Relaxed structures: P21/c Ba3As14(011) on R3m Sb2TeSe2(0001)

1 cell of Ba3As14(011) on 8 of Sb2TeSe2(0001), with [100] along [10-10]; the film is strained by +3.6% and −3.1% in the plane and +0.1% along its normal. The learned potential PET-MAD placed the film on the substrate, for up to three pairs of terminations. DFT then relaxed up to 6 Å on each side of the interface, with the rest of the substrate held and the rest of the film rigid, and the same atoms of each slab alone.

The interface (84 As, 18 Ba, 48 Sb, 48 Se and 24 Te atoms), relaxed in r2SCAN+rVV10:
222
Lattice="0 7.1247 0 -16.4539 0 0 0 0 69.12" pbc="T T F"
Se -16.449 2.375 7.086
Se -12.335 2.375 7.086
Se -8.222 2.375 7.086
Se -4.108 2.375 7.086
Se -14.392 5.937 7.086
Se -10.279 5.937 7.086
Se -6.165 5.937 7.086
Se -2.052 5.937 7.086
Sb -16.452 -0.001 8.581
Sb -12.338 -0.001 8.581
Sb -8.225 -0.001 8.581
Sb -4.111 -0.001 8.581
Sb -14.395 3.562 8.581
Sb -10.281 3.562 8.581
Sb -6.168 3.562 8.581
Sb -2.054 3.562 8.581
Se -14.392 1.19 10.412
Se -10.278 1.19 10.412
Se -6.165 1.19 10.412
Se -2.051 1.19 10.412
Se -16.448 4.752 10.412
Se -12.335 4.752 10.412
Se -8.221 4.752 10.412
Se -4.108 4.752 10.412
Sb -12.34 2.375 12.26
Sb -8.227 2.375 12.26
Sb -4.114 2.375 12.26
Sb 0 2.375 12.26
Sb -14.397 5.937 12.26
Sb -10.284 5.937 12.26
Sb -6.17 5.937 12.26
Sb -2.057 5.937 12.26
Te -12.34 0 14.03
Te -8.227 0 14.03
Te -4.114 0 14.03
Te 0 0 14.03
Te -14.397 3.562 14.03
Te -10.284 3.562 14.03
Te -6.17 3.562 14.03
Te -2.057 3.562 14.03
Se -14.397 1.188 17.018
Se -10.284 1.188 17.018
Se -6.17 1.188 17.018
Se -2.057 1.188 17.018
Se -12.34 4.75 17.018
Se -8.227 4.75 17.018
Se -4.114 4.75 17.018
Se 0 4.75 17.018
Sb -12.34 2.375 18.525
Sb -8.227 2.375 18.525
Sb -4.114 2.375 18.525
Sb 0 2.375 18.525
Sb -14.397 5.937 18.525
Sb -10.284 5.937 18.525
Sb -6.17 5.937 18.525
Sb -2.057 5.937 18.525
Se -12.34 0 20.332
Se -8.227 0 20.332
Se -4.114 0 20.332
Se 0 0 20.332
Se -14.397 3.562 20.332
Se -10.284 3.562 20.332
Se -6.17 3.562 20.332
Se -2.057 3.562 20.332
Sb -14.397 1.188 22.179
Sb -10.284 1.188 22.179
Sb -6.17 1.188 22.179
Sb -2.057 1.188 22.179
Sb -12.34 4.75 22.179
Sb -8.227 4.75 22.179
Sb -4.114 4.75 22.179
Sb 0 4.75 22.179
Te -12.34 2.375 23.949
Te -8.227 2.375 23.949
Te -4.114 2.375 23.949
Te 0 2.375 23.949
Te -14.397 5.937 23.949
Te -10.284 5.937 23.949
Te -6.17 5.937 23.949
Te -2.057 5.937 23.949
Se -12.34 0 26.937
Se -8.227 0 26.937
Se -4.114 0 26.937
Se 0 0 26.937
Se -14.397 3.562 26.937
Se -10.284 3.562 26.937
Se -6.17 3.562 26.937
Se -2.057 3.562 26.937
Sb -14.397 1.188 28.444
Sb -10.284 1.188 28.444
Sb -6.17 1.188 28.444
Sb -2.057 1.188 28.444
Sb -12.34 4.75 28.444
Sb -8.227 4.75 28.444
Sb -4.114 4.75 28.444
Sb 0 4.75 28.444
Se -8.231 2.41 30.248
Se -10.334 5.943 30.249
Se -12.367 2.365 30.286
Se -4.102 2.366 30.273
Se 0.001 2.356 30.302
Se -14.435 5.931 30.32
Se -6.168 5.934 30.273
Se -2.023 5.905 30.29
Sb -8.333 7.051 32.042
Sb -12.357 0.022 32.148
Sb -2.047 3.55 32.141
Sb -14.405 3.556 32.147
Sb -10.303 3.587 32.106
Sb -6.207 3.561 32.075
Sb -16.444 7.093 32.128
Sb -4.097 7.09 32.062
Te -6.195 1.072 33.768
Te -14.403 1.172 33.922
Te -10.28 1.185 33.876
Te -2.1 1.168 33.933
Te -12.33 4.748 33.904
Te -8.232 4.741 33.89
Te -4.112 4.749 33.872
Te -0.004 4.729 33.925
As -6.491 3.409 36.019
As -8.071 1.828 36.88
Ba -4.545 1.046 37.175
As -6.529 5.146 37.661
As -8.917 5.476 37.882
As -1.119 6.869 38.211
As -9.536 3.207 38.314
As -1.773 1.987 38.736
As -3.02 5.453 39.085
As -7.602 2.05 39.35
As -5.775 3.61 39.432
Ba -11.168 0.301 39.458
As -13.496 4.72 39.549
As -4.458 7.009 40.212
As -0.889 5.725 40.385
As -2.898 1.607 40.869
Ba -15.847 2.664 40.889
Ba -7.518 6.05 40.947
As -12.078 3.369 40.983
As -14.191 6.336 41.166
As -10.583 5.106 41.743
As -1.38 0.158 42.13
As -7.666 2.841 42.538
As -9.455 1.255 42.597
Ba -3.735 4.717 42.611
As -12.17 6.655 42.654
As -13.309 3.019 43.055
As -5.661 1.69 43.401
As -14.065 5.27 43.452
As -0.97 3.319 43.762
As -6.305 6.575 44.001
As -8.659 6.979 44.438
Ba -10.503 3.836 44.733
As -2.408 1.79 44.934
As -6.986 3.126 44.962
Ba -15.335 1.071 45.158
As -0.722 5.054 45.451
As -3.074 5.468 45.898
As -8.42 1.59 46.127
As -11.767 6.78 46.44
As -3.726 3.232 46.494
As -12.531 1.905 46.844
As -13.669 5.377 47.226
Ba -5.648 0.209 47.278
As -16.39 3.649 47.292
As -1.725 2.073 47.353
As -7.913 4.785 47.69
As -15.167 6.963 48.245
As -11.594 5.634 48.632
As -13.644 1.553 48.992
Ba -10.03 2.458 49.005
As -6.417 3.374 49.023
Ba -1.8 6.032 49.013
As -8.462 6.422 49.365
As -4.887 5.089 49.757
As -12.139 0.139 50.315
As -3.676 1.277 50.715
As -1.887 2.863 50.656
Ba -14.41 4.738 50.728
As -6.39 6.676 50.771
As -7.53 3.04 51.173
As -16.335 1.712 51.518
As -8.286 5.292 51.569
As -11.644 3.34 51.88
As -0.525 6.597 52.119
As -2.88 7 52.555
Ba -4.724 3.857 52.85
As -13.082 1.811 53.051
As -1.207 3.147 53.08
Ba -9.556 1.092 53.275
As -11.396 5.076 53.569
As -13.748 5.49 54.015
As -2.64 1.612 54.245
As -14.4 3.253 54.612
As -5.988 6.801 54.558
As -6.751 1.926 54.961
As -7.889 5.398 55.343
Ba -16.322 0.231 55.396
As -10.61 3.671 55.409
As -12.399 2.094 55.47
As -2.186 4.813 55.873
As -9.449 6.968 56.273
As -5.841 5.7 56.814
As -7.943 1.555 57.06
Ba -4.181 2.299 57.111
As -0.66 3.371 57.131
Ba -12.492 6.009 57.067
As -2.64 6.422 57.583
As -15.528 5.078 57.758
As -6.488 0.193 58.454
Ba -8.853 4.678 58.554
As -14.064 1.365 58.72
As -12.342 3.015 58.936
As -0.474 6.659 58.874
As -1.782 3.053 59.297
As -2.355 5.321 59.766
As -10.39 1.81 59.925
As -11.074 6.678 60.09
As -13.431 7.022 60.588
Ba -15.221 3.758 60.72
As -11.869 3.052 61.457
As -13.361 1.502 62.392

The strained slab of P21/c Ba3As14(011) alone (84 As and 18 Ba atoms), relaxed in r2SCAN+rVV10:
102
Lattice="0 7.1247 0 -16.4539 0 0 0 0 40.32" pbc="T T F"
As -6.838 3.64 6.765
As -8.32 2.067 7.706
Ba -4.962 1.364 8.443
As -6.733 5.216 8.582
As -9.095 5.603 9.001
As -9.786 3.347 9.243
As -1.339 6.974 9.381
As -1.974 2.095 9.893
As -7.858 2.124 10.23
As -3.224 5.573 10.281
As -6.097 3.746 10.449
Ba -11.265 0.458 10.594
As -13.651 4.892 10.706
As -4.636 0.021 11.395
As -1.072 5.851 11.555
As -3.07 1.751 12.034
Ba -15.994 2.801 12.036
As -12.214 3.544 12.125
Ba -7.665 6.226 12.057
As -14.319 6.51 12.327
As -10.713 5.272 12.894
As -1.533 0.309 13.287
As -9.577 1.426 13.749
As -7.788 3.012 13.69
Ba -3.857 4.888 13.762
As -12.292 6.826 13.805
As -13.431 3.19 14.207
As -5.783 1.861 14.552
As -14.187 5.442 14.604
As -1.092 3.49 14.914
As -6.426 6.747 15.153
As -8.781 0.025 15.589
Ba -10.625 4.007 15.884
As -2.529 1.961 16.085
As -7.108 3.297 16.114
Ba -15.457 1.242 16.309
As -0.843 5.226 16.603
As -3.196 5.64 17.049
As -8.542 1.762 17.279
As -3.847 3.403 17.646
As -11.889 6.951 17.592
As -12.653 2.076 17.995
Ba -5.769 0.381 18.43
As -0.058 3.821 18.444
As -13.791 5.548 18.378
As -1.847 2.244 18.504
As -8.035 4.957 18.841
As -15.289 0.009 19.396
As -11.715 5.805 19.784
As -13.765 1.724 20.143
Ba -10.151 2.629 20.157
As -6.539 3.546 20.174
Ba -1.922 6.203 20.164
As -8.584 6.593 20.517
As -5.008 5.26 20.909
As -12.261 0.31 21.467
As -2.008 3.034 21.807
As -3.798 1.448 21.866
Ba -14.531 4.909 21.88
As -6.512 6.848 21.923
As -7.651 3.211 22.324
As -0.003 1.883 22.67
As -8.408 5.463 22.721
As -11.766 3.511 23.031
As -0.647 6.768 23.27
As -3.002 0.047 23.707
Ba -4.845 4.028 24.002
As -13.204 1.983 24.203
As -1.328 3.318 24.231
Ba -9.678 1.263 24.427
As -11.518 5.247 24.72
As -13.87 5.661 25.166
As -2.762 1.783 25.396
As -6.109 6.972 25.709
As -14.522 3.424 25.763
As -6.873 2.097 26.113
Ba -16.444 0.402 26.547
As -8.011 5.569 26.495
As -12.521 2.265 26.622
As -10.732 3.842 26.561
As -2.308 4.984 27.025
As -9.571 0.014 27.425
As -5.963 5.871 27.966
As -8.064 1.726 28.212
Ba -12.614 6.18 28.219
Ba -4.302 2.47 28.263
As -0.781 3.542 28.282
As -2.762 6.594 28.734
As -15.65 5.249 28.909
As -6.61 0.364 29.606
Ba -8.975 4.849 29.706
As -14.185 1.536 29.872
As -0.596 6.83 30.026
As -12.464 3.187 30.087
As -1.903 3.224 30.448
As -2.477 5.492 30.918
As -10.511 1.981 31.077
As -11.195 6.849 31.241
As -13.552 0.068 31.74
Ba -15.342 3.929 31.872
As -11.991 3.223 32.608
As -13.482 1.673 33.544
